Relaxed crystal structures

Ta3NbSe2 (P4mm), relaxed in r2SCAN+D4:
{"group": "P4mm", "cell": {"a": 3.375, "c": 10.04}, "sites": [["Ta", "1a", 0, 0, 0], ["Ta", "1a", 0, 0, 0.3141], ["Ta", "1b", 0.5, 0.5, 0.1524], ["Nb", "1b", 0.5, 0.5, 0.8343], ["Se", "1a", 0, 0, 0.7183], ["Se", "1b", 0.5, 0.5, 0.4352]]}

Ta6TeSe2 (C2/m), relaxed in r2SCAN+D4:
{"group": "C2/m", "cell": {"a": 14.42, "b": 4.789, "c": 10.605, "beta": 91.25}, "sites": [["Ta", "4i", 0.0807, 0, 0.2784], ["Ta", "4i", 0.0841, 0, 0.5754], ["Ta", "4i", 0.2486, 0, 0.4287], ["Ta", "4i", 0.2526, 0, 0.7234], ["Ta", "4i", 0.4128, 0, 0.275], ["Ta", "4i", 0.4177, 0, 0.5697], ["Te", "4i", 0.0886, 0, 0.8718], ["Se", "4i", 0.244, 0, 0.163], ["Se", "4i", 0.4201, 0, 0.8338]]}

Ta4TeSe (P4mm), relaxed in r2SCAN+D4:
{"group": "P4mm", "cell": {"a": 3.412, "c": 10.527}, "sites": [["Se", "1a", 0, 0, 0], ["Ta", "1b", 0.5, 0.5, 0.1137], ["Ta", "1a", 0, 0, 0.267], ["Ta", "1b", 0.5, 0.5, 0.4118], ["Ta", "1a", 0, 0, 0.5599], ["Te", "1b", 0.5, 0.5, 0.7055]]}
